Relaxed structures: amorphous Al52Si27Nb13Ta8 oxide

A learned potential made each cell by melting and quenching, and DFT then relaxed it at 0 K.

A cell of the glass, with its volume free (Al18Nb5O65Si9Ta3), relaxed in r2SCAN+rVV10:
100
Lattice="10.6593 0 0 0 10.6593 0 0 0 10.6593" pbc="T T T"
O 5.854 8.325 0.046
O 3.659 1.587 0.203
O 3.064 9.61 0.171
Nb 1.566 5.9 0.43
O 9.527 0.931 0.47
O 5.705 5.154 0.534
O 2.835 4.248 0.643
Al 4.982 6.822 0.579
O 8.394 4.19 0.719
O 10.203 6.106 0.653
Si 3.296 0.289 1.054
O 1.036 7.943 1.102
O 0.681 2.757 1.254
Al 6.709 3.878 1.283
O 3.349 6.662 1.251
O 7.296 10.471 1.629
O 1.883 0.452 1.838
O 8.013 7.114 1.754
Nb 9.813 7.823 1.904
O 4.614 0.14 2.015
Al 9.238 0.641 2.149
O 5.508 7.164 2.305
Si 1.228 1.8 2.433
Al 2.933 4.223 2.416
O 1.459 5.282 2.444
O 9.568 9.558 2.391
O 5.707 2.763 2.504
Ta 6.167 0.862 2.76
O 6.829 4.908 2.845
Si 6.921 6.537 2.796
O 8.039 1.796 2.947
O 2.985 8.851 2.881
O 2.51 2.618 3.11
O 10.555 1.344 3.3
Nb 3.625 7.33 3.326
O 4.156 4.928 3.416
O 10.295 7.071 3.461
O 9.57 4.411 3.828
Al 5.481 3.878 4.017
Al 8.48 3.061 4.155
Nb 0.475 5.315 4.153
O 7.297 7.142 4.217
O 6.199 10.62 4.317
O 2.098 6.805 4.58
O 4.718 7.908 4.702
O 1.52 4.022 4.85
O 7.028 3.643 5.021
O 1.534 1.224 5.136
Al 2.615 2.619 5.082
O 4.414 2.947 5.228
O 9.965 10.28 5.235
Si 10.599 1.127 5.283
Al 5.409 9.381 5.346
O 9.359 2.212 5.413
Si 7.519 7.466 5.757
O 9.162 7.739 5.91
O 0.399 6.042 6.142
Si 1.675 7.131 6.122
O 4.227 10.381 6.055
O 6.704 8.696 6.305
Si 10.05 9.1 6.311
O 0.924 8.547 6.394
O 7.586 6.055 6.565
Al 7.358 4.179 6.722
O 2.63 2.688 6.918
O 9.194 4.323 6.983
Al 9.451 6.083 6.966
O 0.009 1.419 7.147
Al 4.358 2.925 7.128
O 2.896 6.897 7.099
O 5.687 4.176 7.343
Al 9.372 2.606 7.419
O 7.611 2.437 7.62
Si 4.062 10.505 7.637
O 9.423 9.453 7.728
Al 1.631 1.535 7.794
O 4.994 1.323 7.926
O 2.566 0.147 8.068
O 4.458 9.093 8.335
Al 3.671 7.552 8.492
O 9.695 6.695 8.623
Al 6.533 1.706 8.822
O 3.968 3.635 8.928
Al 9.892 8.46 9.048
O 7.536 5.114 9.071
O 9.66 3.121 9.273
Ta 5.615 4.655 9.285
O 4.744 6.409 9.349
O 6.949 0.121 9.413
O 1.408 2.155 9.442
O 0.612 9.344 9.623
O 0.868 4.927 9.705
O 2.294 7.379 9.695
Ta 9.291 4.934 9.933
Al 2.857 2.922 10.126
O 6.29 2.944 10.157
O 8.819 8.552 10.436
Al 10.588 2.099 10.453
Si 1.766 8.733 10.504
Nb 7.228 9.487 10.654

A cell of the glass, with its volume free (Al19Nb4O66Si10Ta3), relaxed in r2SCAN+rVV10:
102
Lattice="10.984 0 0 0 10.984 0 0 0 10.984" pbc="T T T"
Ta 4.865 3.207 0.093
O 8.086 1.1 0.273
O 9.342 6.18 0.348
Si 3.716 10.879 0.693
O 1.975 8.362 0.771
Al 8.771 10.519 0.778
O 4.716 1.147 1.048
Al 8.202 2.773 1.099
O 6.56 6.75 1.076
Al 1.555 3.331 1.174
O 6.401 2.896 1.345
O 3.361 3.645 1.422
O 7.467 9.599 1.495
O 0.55 4.635 1.717
Al 8.252 6.201 1.68
O 10.205 10.857 1.666
O 1.063 1.895 1.969
O 3.4 10.173 2.113
O 8.298 4.546 2.295
Si 2.646 8.736 2.25
Al 5.698 1.644 2.438
O 9.438 2.259 2.384
Al 5.343 6.968 2.368
O 3.727 7.547 2.431
Si 10.731 1.138 2.485
O 8.56 7.474 2.816
Si 7.629 8.772 2.839
O 5.177 5.325 2.964
Si 0.643 5.049 3.247
O 6.975 1.14 3.4
O 1.538 8.923 3.366
Al 9.093 3.603 3.473
Ta 3.93 4.121 3.54
O 6.174 8.178 3.501
O 4.561 2.385 3.58
O 0.241 6.512 3.614
O 2.114 4.607 3.767
O 10.979 0.807 4.047
O 8.123 9.826 3.975
O 10.645 4.038 4.208
Al 0.607 7.955 4.418
O 7.999 3.22 4.784
Al 7.123 1.537 5.057
Al 5.928 8.11 5.299
O 10.215 8.6 5.273
Al 1.003 0.847 5.415
O 4.131 4.462 5.419
O 2.596 0.076 5.643
O 5.78 0.516 5.731
O 5.779 6.459 5.709
Nb 8.809 9.646 5.682
O 8.504 0.705 5.839
O 1.683 7.947 5.847
O 4.433 8.994 5.774
O 1.518 2.565 5.884
Al 0.18 3.848 5.961
O 7.298 8.701 6.249
Si 8.231 3.569 6.39
Nb 4.228 0.102 6.507
Si 4.8 5.479 6.492
O 9.744 2.838 6.611
O 0.053 5.446 6.553
O 10.921 0.448 6.708
O 6.919 2.643 6.795
O 8.314 5.071 6.824
Nb 3.022 8.214 6.959
O 4.053 2.143 7.091
O 3.663 6.522 7.144
Si 9.494 0.987 7.192
Si 2.406 2.568 7.323
Al 9.693 5.914 7.527
O 9.062 10.198 7.622
O 5.295 4.649 7.752
Al 5.541 2.966 7.931
O 1.876 3.957 7.922
O 4.339 9.989 8.043
O 9.275 7.523 8.092
O 1.926 1.312 8.199
O 8.9 1.548 8.557
O 2.192 8.446 8.661
Ta 8.318 8.923 8.865
O 10.196 5.04 9.07
O 6.914 10.611 9.114
Al 0.936 4.499 9.326
O 6.537 8.138 9.345
Al 5.499 9.611 9.41
O 6.152 2.357 9.475
O 7.581 5.701 9.526
Al 7.539 1.245 9.588
O 3.659 2.648 9.759
Al 2.157 1.71 9.866
O 1.748 5.873 10.043
Si 8.924 5.12 10.201
O 4.382 7.138 10.19
Nb 2.606 7.473 10.242
Al 6.15 6.462 10.265
O 1.156 3.1 10.428
O 9.164 9.463 10.366
O 5.317 4.864 10.597
O 8.752 3.602 10.685
O 4.505 9.81 10.768
O 2.405 0.413 10.926

A cell of the glass, with its volume free (Al18Nb5O65Si9Ta3), relaxed in r2SCAN+rVV10:
100
Lattice="10.7876 0 0 0 10.7876 0 0 0 10.7876" pbc="T T T"
O 9.168 0.039 0.088
O 4.478 1.514 0.179
Nb 9.8 5.378 0.197
O 6.962 2.389 0.333
O 5.734 6.797 0.451
Al 7.961 0.925 0.943
O 4.337 9.803 0.969
Ta 10.775 2.371 1.104
O 8.348 4.778 1.096
O 9.167 8.262 1.165
O 3.22 4.509 1.625
O 10.619 6.249 1.638
O 2.68 7.312 1.582
O 8.956 2.224 1.699
Nb 1.744 5.652 1.693
Al 4.824 0.667 1.778
Al 7.467 3.462 1.806
O 6.606 0.371 1.933
O 0.588 3.854 1.908
Si 6.055 6.391 1.956
O 0.737 1.004 2.124
O 5.918 4.721 2.082
Al 4.477 3.813 2.623
O 7.453 6.926 2.556
Nb 3.598 8.651 2.617
O 2.064 9.657 2.583
Si 8.636 8.028 2.662
O 4.146 2.061 2.8
O 4.991 7.174 2.953
O 8.243 9.527 3.211
Si 1.166 0.016 3.322
O 7.002 2.799 3.34
O 4.735 10.245 3.271
O 1.589 5.875 3.554
Nb 6.611 10.296 3.903
O 10.746 10.058 3.983
O 9.47 7.447 4.067
O 2.158 0.818 4.308
O 3.924 4.003 4.314
Al 3.217 2.29 4.451
O 8.318 4.729 4.489
O 3.451 8.247 4.552
O 6.357 8.69 4.723
Si 7.685 3.257 4.758
Al 5.088 7.569 4.949
Al 10.311 8.787 5.022
Si 1.343 6.272 5.062
O 8.891 2.259 5.195
O 5.351 5.936 5.346
Al 9.09 6.019 5.26
O 6.543 0.605 5.356
O 1.04 7.844 5.367
O 1.798 2.948 5.54
Si 4.141 4.961 5.642
O 0.09 5.373 5.65
O 2.747 5.932 5.821
O 4.004 1.577 5.893
O 6.514 3.249 5.873
O 0.246 0.698 6.3
Al 2.731 8.298 6.333
O 9.379 9.271 6.348
Al 5.686 1.825 6.392
Nb 2.031 0.929 6.508
Al 0.723 3.907 6.512
Al 9.552 1.599 6.628
O 2.547 9.985 6.701
O 8.582 6.606 6.767
O 4.57 8.15 6.8
O 4.163 4.156 7.002
O 6.923 9.362 7.246
O 10.322 2.971 7.472
Si 8.469 9.815 7.534
O 8.646 0.599 7.739
O 1.876 7.538 7.73
Si 5.685 8.597 7.908
O 1.473 4.378 8.101
O 1.923 1.806 8.188
O 5.846 1.755 8.184
Al 8.205 7.131 8.328
Al 3.211 4.484 8.396
O 6.355 7.203 8.579
Al 0.589 3.001 8.947
O 8.753 8.832 8.883
O 5.208 9.547 9.136
O 3.666 5.955 9.198
O 3.692 3.167 9.465
O 6.006 4.5 9.548
Ta 1.808 7.31 9.529
O 9.059 6.301 9.591
Ta 5.603 2.702 9.739
Al 5.351 6.13 9.691
O 2.866 10.696 9.682
Al 2.869 1.612 9.848
O 3.308 8.205 10.106
O 0.432 8.452 10.07
O 10.175 3.574 10.224
Si 3.951 9.662 10.159
O 1.294 2.144 10.459
O 1.228 5.683 10.481
Al 9.624 9.159 10.515

A cell of the glass, with its volume free (Al19Nb5O66Si10Ta2), relaxed in r2SCAN+rVV10:
102
Lattice="11.023 0 0 0 11.023 0 0 0 11.023" pbc="T T T"
O 2.218 3.504 0.728
Nb 2.453 8.828 0.657
Nb 8.81 9.267 0.726
Al 9.618 6.553 0.823
O 6.898 10.115 0.844
O 10.633 2.61 0.954
O 6.693 1.83 1.24
O 5.81 4.525 1.212
O 5.877 7.164 1.165
O 10.142 8.202 1.354
O 1.749 7.211 1.561
O 8.156 5.83 1.725
Si 6.503 5.913 1.906
Ta 1.079 2.9 2.043
O 1.862 1.175 2.13
O 4.2 2.072 2.13
Al 7.344 0.427 2.167
Al 5.714 2.929 2.171
O 3.227 9.933 2.163
O 10.406 5.949 2.487
O 8.653 10.155 2.507
Si 1.022 6.243 2.692
O 1.445 4.642 2.863
Nb 3.515 0.618 3.001
O 5.805 0.234 3.125
O 8.314 1.369 3.458
O 6.565 5.884 3.509
Ta 8.786 5.842 3.715
O 6.088 3.344 3.819
O 0.199 2.139 3.878
O 8.534 4.027 3.993
O 1.182 7.053 4.044
O 8.948 7.709 4.037
Al 8.706 9.404 4.147
Al 9.795 1.15 4.448
O 2.751 1.6 4.506
Al 7.563 2.574 4.617
Si 6.046 10.831 4.691
O 7.132 9.684 4.848
O 10.004 10.423 4.902
Al 6.232 4.818 5.038
O 4.474 10.565 5.012
Si 1.348 2.137 5.125
Al 1.772 7.809 5.437
O 6.546 1.126 5.505
O 1.909 9.663 5.509
O 10.15 5.572 5.592
O 7.647 5.961 5.576
O 3.645 7.912 5.62
O 9.04 2.125 5.735
O 4.73 5.383 5.677
O 1.415 3.594 5.757
O 0.714 0.974 6.066
Al 3.565 9.627 6.14
Al 0.3 10.122 6.148
O 6.879 3.478 6.203
Al 0.775 5.097 6.31
O 2.195 6.157 6.3
Si 3.839 6.454 6.424
O 0.344 8.168 6.519
Si 8.868 5.984 6.613
Al 6.26 2.002 7.016
O 9.143 7.339 7.448
Nb 8.941 2.983 7.479
O 4.728 1.522 7.584
O 10.76 2.716 7.559
O 8.673 4.821 7.715
O 10.89 10.54 7.82
O 0.182 5.819 7.94
O 4.276 6.838 7.907
Si 10.734 7.461 7.869
O 3.939 9.686 7.86
Al 0.544 1.188 7.968
O 7.65 1.835 8.168
O 2.201 0.71 8.258
Al 4.216 8.25 8.894
Nb 3.865 0.641 8.995
O 0.079 8.263 9.16
O 1.56 3.976 9.309
Al 11.009 4.742 9.451
Al 0.001 10.008 9.538
O 9.737 3.426 9.62
O 5.929 0.516 9.738
O 0.048 1.101 9.749
O 5.772 8.609 9.729
O 6.234 3.213 9.942
O 6.381 5.786 9.875
O 3.499 2.169 10.016
Si 2.794 3.606 10.244
O 4.001 4.689 10.244
O 3.174 7.895 10.277
O 9.466 10.105 10.319
Al 6.971 1.742 10.438
Si 5.592 4.548 10.444
Si 10.021 2.087 10.519
Al 6.573 7.32 10.561
O 3.888 10.341 10.6
O 10.584 5.734 10.743
Al 5.642 10.118 10.666
O 8.627 1.402 10.808
O 8.255 7.604 10.888
O 1.153 9.822 10.944

A cell of the glass, with its volume free (Al19Nb4O66Si10Ta3), relaxed in r2SCAN+rVV10:
102
Lattice="10.8457 0 0 0 10.8457 0 0 0 10.8457" pbc="T T T"
O 7.571 4.646 0.111
O 1.338 6.035 0.089
O 4.673 3.997 0.185
O 3.878 1.311 0.266
O 2.168 8.665 0.27
O 8.397 9.412 0.288
Al 2.702 7.065 0.517
Nb 5.926 5.439 0.627
O 9.439 6.881 0.565
Si 8.057 0.105 0.75
Nb 6.424 8.52 0.675
Si 4.148 2.747 0.985
O 6.488 10.722 1
Al 10.552 5.592 1.336
O 10.774 9.674 1.327
O 4.625 9.154 1.384
Al 9.42 8.378 1.494
O 0.364 1.907 1.574
O 5.644 6.969 1.69
O 2.907 3.188 1.89
Nb 4.701 0.014 2.005
O 5.294 2.139 2.035
O 8.792 0.358 2.247
Al 10.623 0.372 2.186
O 9.236 4.607 2.262
O 2.739 6.828 2.318
O 7.786 8.301 2.342
O 6.168 4.538 2.369
O 0.881 4.95 2.632
O 10.667 7.293 2.597
Ta 1.221 3.096 2.715
O 3.137 0.113 2.923
Si 6.079 3.126 3.112
O 7.603 2.423 3.229
Si 8.88 3.571 3.4
O 5.924 10.675 3.516
Nb 1.412 6.977 3.552
O 0.573 0.161 3.701
O 10.244 2.782 3.827
Al 7.809 0.406 4.049
Al 7.274 8.235 4.024
O 1.786 8.623 4.182
Al 2.179 10.361 4.323
O 1.759 2.496 4.389
O 5.241 3.095 4.441
O 8.348 9.497 4.587
O 7.278 6.595 4.659
O 8.296 4.157 4.788
O 5.773 8.394 5.097
O 9.263 0.872 5.2
Ta 0.228 1.499 5.274
Al 5.451 10.178 5.322
O 3.693 10.3 5.39
Si 8.19 5.563 5.518
O 1.536 6.132 5.536
O 6.904 0.336 5.648
O 4.557 5.451 5.774
O 9.624 6.135 5.849
O 1.521 0.211 5.937
Al 4.534 3.506 5.939
Al 5.823 6.735 5.968
Al 2.923 5.505 6.467
O 2.868 3.732 6.556
Ta 8.583 10.186 6.562
O 7.047 5.407 6.692
Al 0.186 6.015 6.787
O 0.358 2.328 6.903
O 10.251 9.446 6.862
O 5.092 2.239 6.98
Al 2.826 10.369 6.974
O 7.543 8.809 7.29
O 5.25 10.27 7.305
O 5.247 7.367 7.691
Al 1.6 3.234 7.753
O 2.142 9.046 7.755
Si 5.053 0.973 7.931
O 0.681 4.715 7.891
O 8.446 0.584 8.004
O 3.108 5.986 8.118
Al 0.477 8.753 8.089
Al 6.042 8.901 8.137
O 0.256 7.016 8.214
O 3.447 0.668 8.32
Al 7.258 4.751 8.355
O 7.748 3.108 8.52
O 8.518 5.873 8.788
Si 4.509 6.307 8.814
Si 7.7 1.606 9.026
O 5.669 5.188 9.012
O 6.113 1.128 9.13
O 2.134 2.805 9.309
Al 0.49 5.655 9.428
O 10.773 9.171 9.661
Al 2.598 1.258 9.831
O 5.874 9.06 9.828
Si 8.63 5.818 10.394
O 4.195 6.684 10.386
O 1.433 0.26 10.533
O 8.322 1.283 10.53
O 10.089 4.875 10.484
O 7.119 6.926 10.626
Si 0.939 9.619 10.794

A cell of the glass, with its volume free (Al18Nb5O65Si9Ta3), relaxed in r2SCAN+rVV10:
100
Lattice="10.923 0 0 0 10.923 0 0 0 10.923" pbc="T T T"
O 4.549 5.865 0.034
O 7.408 4.148 0.275
Al 8.972 4.901 0.302
O 10.72 4.359 0.542
Al 6.354 8.833 0.806
Al 4.8 4.564 1.101
O 1.115 10.728 1.101
O 7.8 1.657 1.194
O 9.324 10.197 1.398
O 0.818 6.817 1.64
Nb 1.244 8.591 1.555
O 9.168 5.744 1.816
O 6.343 7.405 1.768
Al 7.956 0.107 1.981
O 3.067 8.291 2.002
O 6.362 10.225 2.052
O 3.606 4.002 2.245
Al 0.028 5.378 2.218
O 2.184 1.729 2.334
O 5.705 5.013 2.636
O 10.386 1.429 2.715
Al 1.016 0.482 2.816
Si 2.312 3.213 2.859
O 1.029 4.134 2.901
Si 6.146 6.566 3.097
O 0.98 9.496 3.165
O 5.413 2.09 3.453
Al 8.745 5.589 3.536
O 3.996 10.232 3.488
O 7.79 0.725 3.642
O 8.468 3.863 3.602
Ta 5.556 0.237 3.757
Ta 9.073 2.129 3.767
Al 4.76 3.747 3.766
Nb 3.395 8.282 3.891
O 10.402 5.94 3.969
O 4.944 7.296 3.963
O 7.417 6.509 4.067
O 2.169 6.964 4.222
O 3.079 3.099 4.369
O 1.313 0.75 4.617
Al 0.769 6.315 5.085
O 6.372 10.157 5.119
Al 2.739 1.599 5.239
O 5.236 4.611 5.242
O 9.831 2.053 5.41
O 4.264 0.867 5.681
O 3.189 8.96 5.802
O 0.338 7.875 5.919
O 1.302 4.991 6.041
Al 0.234 1.147 6.085
O 1.597 2.269 6.507
Al 1.565 9.021 6.512
O 8.468 9.146 6.482
Si 6.928 9.584 6.546
O 6.124 2.429 6.719
Nb 5.908 4.195 6.921
Al 9.781 8.111 6.888
O 0.737 10.54 6.857
Si 1.734 3.838 7.041
O 5.808 8.595 7.069
Al 5.194 0.964 7.18
O 7.682 4.699 7.249
O 9.371 6.553 7.348
O 6.912 0.082 7.487
Al 4.051 8.718 7.519
O 9.862 0.863 7.602
O 3.244 3.898 7.601
O 2.24 8.641 8.071
O 0.595 3.821 8.248
O 4.19 7.05 8.201
O 4.399 10.437 8.248
Si 8.409 5.739 8.308
O 10.613 8.895 8.287
Al 8.292 0.731 8.433
Si 10.721 10.581 8.355
O 4.492 1.852 8.686
O 5.349 4.619 8.706
O 7.205 6.565 9.039
O 7.78 2.194 9.19
Al 3.98 3.549 9.247
O 0.957 0.163 9.38
Al 1.058 8.19 9.365
O 9.337 5.149 9.52
O 1.1 6.454 9.518
O 9.297 10.563 9.549
Si 4.546 0.452 9.601
Ta 5.366 6.799 9.564
Nb 0.834 4.697 9.877
O 2.503 3.988 10.201
O 5.935 0.541 10.399
O 5.279 8.488 10.372
O 3.296 0.458 10.603
O 2.121 9.011 10.594
Si 1.882 10.647 10.627
Nb 6.817 2.408 10.756
O 10.652 8.585 10.793
O 7.841 8.805 10.813
O 4.987 3.172 10.909
Si 9.278 9.473 10.878
